Relaxed structures: Pnma Co2Si(100) on C2/c BiO2(111)

2 cells of Co2Si(100) on 1 of BiO2(111), with [001] along [1-10]; the film is strained by +4.4% and −4.8% in the plane and +0.4% along its normal. The learned potential PET-MAD placed the film on the substrate, for up to three pairs of terminations. DFT then relaxed up to 6 Å on each side of the interface, with the rest of the substrate held and the rest of the film rigid, and the same atoms of each slab alone.

The interface (24 Bi, 40 Co, 48 O and 20 Si atoms), relaxed in r2SCAN+rVV10:
132
Lattice="6.6965 0 0 -0.3622 7.5821 0 0 0 44.8" pbc="T T F"
O 0.992 4.728 6.62
O 4.366 3.745 6.812
O 0.344 1.889 7.062
O 4.569 0.092 7.405
O 1.498 7.317 7.644
Bi 6.229 3.757 7.692
Bi 3.258 1.812 7.811
Bi 2.557 5.417 7.903
Bi 6.547 0.064 7.961
O 5.787 5.639 8.675
O 5.105 2.527 8.997
O 1.482 3.647 9.045
O 0.042 0.521 9.956
O 3.192 1.213 9.959
O 1.999 5.986 10.284
Bi 5 2.181 11.112
O 3.674 3.929 11.06
Bi 1.601 4.028 11.139
Bi 1.809 0.25 11.166
O 6.225 4.139 11.176
Bi 4.911 5.876 11.184
O 1.175 2.095 11.942
O 0.023 6.814 12.28
O 3.507 0.025 12.427
O 1.732 4.617 13.171
O 4.854 5.412 13.318
O 4.064 2.547 13.656
O 5.693 0.49 14.413
Bi -0.032 6.344 14.411
Bi 3.616 0.61 14.457
O 1.538 0.73 14.5
Bi 0.204 2.458 14.503
Bi 3.435 4.401 14.457
O 2.805 6.254 15.257
O 2.015 3.39 15.595
O 5.137 4.184 15.742
O 3.725 1.194 16.486
O 0.15 1.988 16.634
O 5.694 6.706 16.971
Bi 1.96 2.92 17.726
O 0.627 4.648 17.729
Bi 5.427 0.977 17.772
Bi 5.246 4.768 17.772
O 3.168 4.888 17.815
Bi 1.834 6.616 17.818
O 4.797 2.83 18.572
O 3.645 7.548 18.91
O 0.432 0.76 19.058
O 5.354 5.352 19.801
O 1.78 6.146 19.949
O 0.99 3.282 20.286
Bi 3.731 6.897 21.003
Bi 0.584 1.26 21.096
Bi 0.405 5.034 21.079
O 5.135 1.286 21.167
Bi 3.915 2.994 21.345
O 2.799 1.022 22.007
O -0.31 6.664 22.134
O 5.761 3.906 22.347
O 2.042 4.72 22.447
O 3.851 2.854 23.636
O 0.424 1.451 23.718
O 3.658 6.869 23.839
Bi 2.726 1.077 24.185
Bi 5.873 6.967 24.333
Bi 5.977 3.14 24.412
Bi 2.694 4.903 24.435
O 0.627 5.107 25.076
O 5.202 1.157 25.892
O 4.992 5.165 25.961
O 1.04 0.09 26.145
O 2.479 3.021 26.241
Co -0.03 4.972 26.956
Co 0.083 1.32 27.232
Si 4.454 1.149 27.361
Si 1.288 3.17 27.417
Si 4.295 5.215 27.447
Si 1.018 6.899 27.584
Co 3.548 3.138 27.939
Co 3.148 6.951 28.235
Co 5.756 3.159 28.529
Co 5.573 6.891 28.589
Co 1.935 4.963 28.691
Co 2.088 1.316 28.781
Si 0.005 1.25 29.632
Co 4.449 1.258 29.606
Si -0.156 5.018 29.586
Co 4.269 5.05 29.659
Co 0.887 6.925 30.148
Si 3.226 3.13 30.157
Co 1 3.153 30.261
Si 3.125 6.939 30.39
Co 5.396 3.156 30.952
Co 5.281 6.963 30.995
Co 2.525 1.251 31.268
Co 2.347 5.002 31.256
Co 0.211 1.268 31.943
Co 0.03 5.055 31.91
Si 4.678 1.274 32.081
Si 4.5 5.059 32.088
Si 1.236 3.174 32.534
Si 1.055 6.965 32.534
Co 3.47 3.149 32.672
Co 3.289 6.94 32.672
Co 5.822 3.138 33.376
Co 5.641 6.929 33.376
Co 2.089 1.278 33.654
Co 1.908 5.069 33.654
Co 4.46 1.26 34.327
Co 4.279 5.051 34.327
Si -0.014 1.241 34.523
Si -0.195 5.032 34.523
Si 3.23 3.139 34.87
Si 3.049 6.93 34.87
Co 1 3.158 35.178
Co 0.819 6.949 35.178
Co 5.323 3.16 35.779
Co 5.142 6.952 35.779
Co 2.542 1.254 35.986
Co 2.36 5.045 35.986
Co 0.149 1.276 36.785
Co -0.032 5.067 36.785
Co 3.289 3.187 37.183
Co 3.108 6.978 37.183
Si 4.613 1.305 37.315
Si 4.432 5.096 37.315
Si 1.054 3.192 37.542
Si 0.873 6.983 37.542
Co 5.572 3.207 38.07
Co 5.39 6.998 38.07
Co 2.299 1.304 38.215
Co 2.118 5.095 38.215

The slab of C2/c BiO2(111) alone (24 Bi and 48 O atoms), relaxed in r2SCAN+rVV10:
72
Lattice="6.6965 0 0 -0.3622 7.5821 0 0 0 32" pbc="T T F"
O 0.992 4.728 6.503
O 4.366 3.745 6.695
O 0.344 1.889 6.945
O 4.569 0.092 7.288
O 1.498 7.317 7.527
Bi 6.229 3.757 7.575
Bi 3.258 1.812 7.694
Bi 6.547 0.064 7.843
Bi 2.557 5.417 7.786
O 5.787 5.639 8.558
O 5.105 2.527 8.88
O 1.482 3.647 8.927
O 0.042 0.521 9.839
O 3.192 1.213 9.842
O 1.999 5.986 10.166
O 3.674 3.929 10.943
Bi 1.809 0.25 11.049
Bi 5 2.181 10.995
Bi 1.601 4.028 11.022
O 6.225 4.139 11.059
Bi 4.911 5.876 11.067
O 1.175 2.095 11.825
O 0.023 6.814 12.163
O 3.507 0.025 12.31
O 1.732 4.617 13.054
O 4.854 5.412 13.201
O 4.064 2.547 13.539
O 5.693 0.49 14.296
Bi 3.616 0.61 14.339
Bi 3.435 4.401 14.339
Bi -0.032 6.344 14.293
O 1.538 0.73 14.383
Bi 0.204 2.458 14.385
O 2.805 6.254 15.14
O 2.015 3.39 15.478
O 5.137 4.184 15.625
O 3.725 1.194 16.369
O 0.15 1.988 16.516
O 5.694 6.706 16.854
Bi 1.96 2.92 17.609
O 0.627 4.648 17.611
Bi 5.427 0.977 17.655
Bi 5.246 4.768 17.655
O 3.168 4.888 17.698
Bi 1.834 6.616 17.701
O 4.797 2.83 18.455
O 3.645 7.548 18.793
O 0.432 0.76 18.94
O 5.354 5.352 19.684
O 1.78 6.146 19.831
O 0.99 3.282 20.169
O 2.637 1.238 20.908
Bi 3.581 7.095 20.933
Bi 0.568 1.349 20.967
O 5.191 1.461 21.045
Bi 3.874 3.207 20.999
Bi 0.356 5.128 20.953
O -0.22 6.981 21.798
O 5.672 4.155 22.145
O 2.125 4.913 22.154
O 0.696 1.704 23.059
O 3.75 2.833 23.1
O 2.709 7.366 23.501
Bi 2.283 5.372 24.153
Bi 5.934 7.577 24.201
Bi 5.527 3.577 24.329
O 0.275 5.704 24.432
Bi 2.587 1.673 24.456
O 4.258 5.293 24.697
O 1.768 3.547 25.015
O 4.413 1.775 25.377
O 1.113 0.71 25.513

The strained slab of Pnma Co2Si(100) alone (40 Co and 20 Si atoms), relaxed in r2SCAN+rVV10:
60
Lattice="6.6965 0 0 -0.3622 7.5821 0 0 0 24" pbc="T T F"
Co 0.181 1.241 6.528
Co -0.001 5.032 6.528
Si 4.665 1.284 6.68
Si 4.484 5.074 6.68
Si 1.238 3.154 6.994
Si 1.057 6.946 6.994
Co 3.493 3.157 7.311
Co 3.312 6.949 7.311
Co 5.764 3.129 7.794
Co 5.583 6.92 7.794
Co 2.23 1.251 8.03
Co 2.049 5.042 8.03
Si 0.072 1.233 8.848
Si -0.109 5.024 8.848
Co 4.509 1.244 8.928
Co 4.328 5.035 8.928
Co 1.052 3.141 9.469
Si 3.291 3.125 9.495
Co 0.871 6.932 9.469
Si 3.109 6.916 9.494
Co 5.445 3.156 10.224
Co 5.264 6.947 10.224
Co 2.553 1.222 10.512
Co 2.372 5.013 10.512
Co 0.237 1.257 11.164
Co 0.055 5.048 11.164
Si 4.706 1.263 11.352
Si 4.525 5.054 11.352
Si 1.26 3.165 11.784
Si 1.079 6.956 11.784
Co 3.494 3.14 11.922
Co 3.313 6.931 11.922
Co 5.846 3.129 12.627
Co 5.665 6.92 12.627
Co 2.114 1.269 12.904
Co 1.933 5.06 12.904
Co 4.484 1.251 13.578
Co 4.303 5.042 13.578
Si 0.01 1.232 13.774
Si -0.171 5.023 13.774
Si 3.255 3.13 14.12
Si 3.073 6.921 14.12
Co 1.024 3.149 14.429
Co 0.843 6.94 14.429
Co 5.347 3.152 15.029
Co 5.166 6.943 15.029
Co 2.566 1.246 15.237
Co 2.385 5.037 15.237
Co 0.173 1.268 16.035
Co -0.008 5.058 16.035
Co 3.313 3.178 16.434
Co 3.132 6.969 16.434
Si 4.637 1.296 16.566
Si 4.456 5.087 16.566
Si 1.078 3.183 16.793
Si 0.897 6.974 16.793
Co 5.596 3.198 17.321
Co 5.415 6.989 17.321
Co 2.323 1.295 17.466
Co 2.142 5.086 17.466

The interface (24 Bi, 40 Co, 48 O and 20 Si atoms), relaxed in r2SCAN+rVV10:
132
Lattice="6.6965 0 0 -0.3622 7.5821 0 0 0 44.8" pbc="T T F"
O 0.992 4.728 6.731
O 4.366 3.745 6.923
O 0.344 1.889 7.173
O 4.569 0.092 7.516
Bi 6.229 3.757 7.803
O 1.498 7.317 7.754
Bi 3.258 1.812 7.922
Bi 2.557 5.417 8.013
Bi 6.547 0.064 8.071
O 5.787 5.639 8.786
O 5.105 2.527 9.108
O 1.482 3.647 9.155
O 0.042 0.521 10.067
O 3.192 1.213 10.069
O 1.999 5.986 10.394
Bi 5 2.181 11.223
O 3.674 3.929 11.171
Bi 1.601 4.028 11.25
Bi 1.809 0.25 11.277
O 6.225 4.139 11.287
Bi 4.911 5.876 11.294
O 1.175 2.095 12.053
O 0.023 6.814 12.39
O 3.507 0.025 12.538
O 1.732 4.617 13.281
O 4.854 5.412 13.429
O 4.064 2.547 13.767
O 5.693 0.49 14.524
Bi -0.032 6.344 14.521
Bi 3.616 0.61 14.567
O 1.538 0.73 14.61
Bi 0.204 2.458 14.613
Bi 3.435 4.401 14.567
O 2.805 6.254 15.368
O 2.015 3.39 15.705
O 5.137 4.184 15.853
O 3.725 1.194 16.596
O 0.15 1.988 16.744
O 5.694 6.706 17.082
Bi 1.96 2.92 17.836
O 0.627 4.648 17.839
Bi 5.427 0.977 17.882
Bi 5.246 4.768 17.882
O 3.168 4.888 17.925
Bi 1.834 6.616 17.928
O 4.797 2.83 18.683
O 3.645 7.548 19.021
O 0.432 0.76 19.168
O 5.354 5.352 19.912
O 1.78 6.146 20.059
O 0.99 3.282 20.397
Bi 3.619 7.01 21.136
Bi 0.516 1.362 21.172
O 5.126 1.451 21.213
Bi 0.38 5.115 21.195
Bi 3.847 3.173 21.354
O 2.597 1.174 21.543
O -0.23 6.962 22.084
O 5.682 4.294 22.546
O 2.055 4.994 22.481
O 0.402 1.805 23.22
O 3.806 2.883 23.483
O 3.656 7.302 23.66
Bi 2.625 1.293 24.326
Bi 5.808 7.2 24.274
Bi 5.895 3.251 24.501
Bi 2.752 5.19 24.498
O 1.253 6.617 25.086
O 1.395 3.568 25.221
O 5.304 5.28 25.318
O 4.008 1.694 26.092
O 0.37 0.981 26.33
Co 1.123 7.01 26.906
Co 1.552 3.4 26.991
Co 5.337 1.046 27.193
Co 5.082 5.41 27.169
Co 3.094 1.56 27.719
Si 0.836 1.415 27.979
Si 0.444 5.224 28.035
Co 2.667 5.248 28.027
Si 4.024 3.472 28.296
Si 3.817 7.099 28.355
Co 6.24 3.249 28.481
Co 6.063 7.115 28.761
Co 1.905 3.251 29.308
Co 1.714 7.215 29.256
Co 4.875 1.486 29.554
Co 4.737 5.22 29.578
Co 0.527 1.423 30.289
Co 0.397 5.251 30.304
Si 2.778 1.437 30.429
Si 2.61 5.207 30.392
Si 6.036 3.327 30.765
Co 3.809 3.338 31.006
Co 3.642 7.123 30.955
Si 5.877 7.102 30.973
Co 1.454 3.356 31.686
Co 1.325 7.152 31.689
Co 5.352 1.448 31.972
Co 5.185 5.188 31.989
Co 3.019 1.428 32.685
Co 2.837 5.219 32.685
Si 0.785 1.454 32.819
Si 0.603 5.245 32.819
Si 4.042 3.346 33.26
Si 3.861 7.137 33.26
Co 6.282 3.337 33.437
Co 6.101 7.128 33.437
Co 1.899 3.298 34.093
Co 1.718 7.089 34.093
Co 4.974 1.446 34.369
Co 4.793 5.237 34.369
Co 0.583 1.424 35.139
Si 2.827 1.408 35.068
Co 0.402 5.215 35.139
Si 2.646 5.199 35.068
Co 3.844 3.321 35.675
Si 6.112 3.301 35.749
Co 3.663 7.112 35.675
Si 5.931 7.092 35.749
Co 1.559 3.319 36.587
Co 1.378 7.11 36.587
Co 5.266 1.406 36.8
Co 5.085 5.197 36.8
Co 2.985 1.438 37.265
Co 2.804 5.229 37.265
Si 0.727 1.427 37.573
Si 0.546 5.218 37.573
Si 3.964 3.36 37.914
Si 3.783 7.151 37.914
Co 6.184 3.307 38.081
Co 6.003 7.098 38.081

The strained slab of Pnma Co2Si(100) alone (40 Co and 20 Si atoms), relaxed in r2SCAN+rVV10:
60
Lattice="6.6965 0 0 -0.3622 7.5821 0 0 0 24" pbc="T T F"
Co 1.634 3.405 6.482
Co 1.453 7.196 6.482
Co 5.112 1.51 6.639
Co 4.931 5.301 6.639
Si 0.599 1.505 7.154
Si 0.418 5.296 7.154
Si 3.936 3.398 7.336
Si 3.755 7.189 7.336
Co 2.825 1.489 7.579
Co 2.644 5.28 7.579
Co 6.179 3.383 7.925
Co 5.998 7.174 7.925
Co 1.87 3.348 8.737
Co 1.689 7.139 8.737
Co 4.874 1.458 8.941
Co 4.693 5.25 8.941
Co 0.541 1.46 9.553
Co 0.36 5.251 9.553
Si 2.769 1.444 9.863
Si 2.588 5.235 9.863
Si 6.025 3.339 10.172
Si 5.844 7.13 10.172
Co 3.808 3.355 10.4
Co 3.627 7.146 10.4
Co 1.437 3.366 11.069
Co 1.255 7.157 11.069
Co 5.383 1.441 11.347
Co 5.202 5.232 11.347
Co 3.017 1.442 12.079
Co 2.836 5.233 12.079
Si 0.783 1.468 12.213
Si 0.602 5.259 12.213
Si 4.041 3.36 12.654
Si 3.86 7.151 12.654
Co 6.28 3.351 12.831
Co 6.099 7.142 12.831
Co 1.897 3.312 13.487
Co 1.716 7.103 13.487
Co 4.973 1.46 13.763
Co 4.792 5.251 13.763
Co 0.581 1.438 14.533
Si 2.826 1.422 14.462
Co 0.4 5.229 14.533
Si 2.644 5.213 14.462
Co 3.842 3.334 15.069
Si 6.111 3.315 15.143
Co 3.661 7.125 15.069
Si 5.93 7.106 15.143
Co 1.558 3.333 15.981
Co 1.377 7.124 15.981
Co 5.265 1.42 16.194
Co 5.083 5.211 16.194
Co 2.983 1.452 16.659
Co 2.802 5.243 16.659
Si 0.726 1.441 16.967
Si 0.545 5.232 16.967
Si 3.962 3.373 17.309
Si 3.781 7.164 17.309
Co 6.183 3.321 17.475
Co 6.002 7.112 17.475

The interface (24 Bi, 40 Co, 48 O and 20 Si atoms), relaxed in r2SCAN+rVV10:
132
Lattice="6.6965 0 0 -0.3622 7.5821 0 0 0 44.8" pbc="T T F"
O 0.992 4.728 6.539
O 4.366 3.745 6.732
O 0.344 1.889 6.982
O 4.569 0.092 7.324
Bi 6.229 3.757 7.612
O 1.498 7.317 7.563
Bi 3.258 1.812 7.731
Bi 2.557 5.417 7.822
Bi 6.547 0.064 7.88
O 5.787 5.639 8.595
O 5.105 2.527 8.917
O 1.482 3.647 8.964
O 0.042 0.521 9.876
O 3.192 1.213 9.878
O 1.999 5.986 10.203
Bi 5 2.181 11.032
O 3.674 3.929 10.98
Bi 1.809 0.25 11.086
Bi 1.601 4.028 11.059
O 6.225 4.139 11.096
Bi 4.911 5.876 11.103
O 1.175 2.095 11.861
O 0.023 6.814 12.199
O 3.507 0.025 12.347
O 1.732 4.617 13.09
O 4.854 5.412 13.238
O 4.064 2.547 13.576
O 5.693 0.49 14.333
Bi -0.032 6.344 14.33
Bi 3.616 0.61 14.376
O 1.538 0.73 14.419
Bi 0.204 2.458 14.422
Bi 3.435 4.401 14.376
O 2.805 6.254 15.177
O 2.015 3.39 15.514
O 5.137 4.184 15.662
O 3.725 1.194 16.405
O 0.15 1.988 16.553
O 5.694 6.706 16.891
Bi 1.96 2.92 17.645
O 0.627 4.648 17.648
Bi 5.427 0.977 17.691
Bi 5.246 4.768 17.691
O 3.168 4.888 17.735
Bi 1.834 6.616 17.737
O 4.797 2.83 18.492
O 3.645 7.548 18.829
O 0.432 0.76 18.977
O 5.354 5.352 19.721
O 1.78 6.146 19.868
O 0.99 3.282 20.206
Bi 0.556 1.328 21.036
Bi 3.873 3.117 21.049
Bi 0.369 5.092 20.985
Bi 3.616 7.016 20.975
O 2.706 1.207 21.229
O 5.097 1.413 21.177
O 6.084 6.751 21.855
O 5.838 3.812 22.172
O 1.788 5.493 22.508
O 3.324 3.165 23.259
O 0.728 1.425 23.368
O 3.806 7.543 23.692
Bi 5.823 6.958 24.024
Bi 5.75 3.069 24.203
Bi 2.628 1.442 24.418
Bi 2.696 5.018 24.388
O 4.97 5.046 24.504
O 0.915 3.664 25.169
O 1.912 7.107 26.052
O 3.6 3.188 26.316
O 6.005 0.448 26.392
Co 0.501 3.424 26.951
Co 0.347 6.86 27.078
Si 2.588 3.238 27.636
Si 2.591 7.036 27.601
Co 4.883 3.263 27.717
Si 6.149 1.452 27.787
Co 4.796 6.983 27.756
Si 5.985 5.112 28.186
Co 1.601 1.338 28.404
Co 1.529 5.133 28.408
Co 3.979 1.269 28.915
Co 3.783 5.176 28.966
Co 0.142 3.229 29.316
Co -0.038 7.052 29.372
Co 2.517 3.204 29.948
Co 2.276 7.034 29.986
Si 4.73 3.205 30.086
Si 4.513 7.022 30.134
Si 1.462 1.325 30.626
Si 1.298 5.082 30.614
Co 5.929 1.339 30.711
Co 5.759 5.126 30.694
Co 3.615 1.338 31.363
Co 3.432 5.125 31.367
Co 0.616 3.194 31.718
Co 0.427 6.981 31.727
Co 4.97 3.211 32.372
Co 4.793 6.992 32.39
Si 2.74 3.23 32.521
Si 2.559 7.021 32.521
Si 6.18 1.334 32.984
Si 5.999 5.125 32.984
Co 1.717 1.309 33.121
Co 1.536 5.1 33.121
Co 4.045 1.288 33.78
Co 3.864 5.079 33.78
Co 0.205 3.224 34.108
Co 0.023 7.015 34.108
Co 2.526 3.203 34.811
Si 4.755 3.189 34.84
Co 2.345 6.994 34.811
Si 4.574 6.98 34.84
Si 1.48 1.289 35.367
Si 1.299 5.08 35.367
Co 5.941 1.315 35.467
Co 5.76 5.106 35.467
Co 3.615 1.315 36.163
Co 3.433 5.107 36.163
Co 0.574 3.184 36.563
Co 0.393 6.975 36.563
Co 4.955 3.224 37.069
Co 4.774 7.015 37.069
Si 2.765 3.216 37.575
Si 2.583 7.007 37.575
Co 1.665 1.298 37.696
Co 1.484 5.089 37.696
Si 6.146 1.361 37.754
Si 5.965 5.152 37.754
Co 3.981 1.331 38.379
Co 3.8 5.122 38.379

The strained slab of Pnma Co2Si(100) alone (40 Co and 20 Si atoms), relaxed in r2SCAN+rVV10:
60
Lattice="6.6965 0 0 -0.3622 7.5821 0 0 0 25.6" pbc="T T F"
Co 0.54 3.192 7.166
Co 0.364 6.982 7.167
Si 2.718 3.232 7.732
Si 2.542 7.021 7.736
Co 4.946 3.179 7.848
Co 4.771 6.97 7.843
Si 6.197 1.304 8.088
Si 6.015 5.093 8.088
Co 1.708 1.301 8.443
Co 1.526 5.093 8.445
Co 4 1.272 8.972
Co 3.818 5.066 8.971
Co 0.208 3.193 9.4
Co 0.027 6.984 9.4
Co 2.527 3.187 10.046
Co 2.345 6.978 10.049
Si 4.753 3.171 10.178
Si 4.572 6.963 10.175
Si 1.514 1.273 10.677
Co 5.98 1.29 10.734
Si 1.333 5.063 10.678
Co 5.799 5.081 10.734
Co 3.66 1.302 11.415
Co 3.479 5.093 11.415
Co 0.649 3.156 11.777
Co 0.468 6.948 11.777
Co 5.014 3.173 12.44
Co 4.833 6.964 12.438
Si 2.78 3.196 12.575
Si 2.599 6.987 12.575
Si 6.22 1.3 13.037
Si 6.038 5.091 13.037
Co 1.757 1.275 13.175
Co 1.576 5.066 13.175
Co 4.085 1.254 13.833
Co 3.904 5.045 13.833
Co 0.244 3.19 14.161
Co 0.063 6.981 14.161
Co 2.566 3.169 14.864
Si 4.795 3.155 14.893
Si 4.614 6.947 14.893
Co 2.385 6.96 14.864
Si 1.52 1.256 15.42
Si 1.339 5.046 15.42
Co 5.981 1.282 15.521
Co 5.799 5.072 15.521
Co 3.654 1.282 16.216
Co 3.473 5.073 16.216
Co 0.614 3.15 16.616
Co 0.433 6.941 16.616
Co 4.995 3.19 17.123
Co 4.814 6.981 17.123
Si 2.804 3.182 17.629
Si 2.623 6.973 17.629
Co 1.705 1.264 17.749
Co 1.524 5.055 17.749
Si 6.185 1.327 17.807
Si 6.004 5.118 17.807
Co 4.021 1.297 18.433
Co 3.84 5.088 18.433
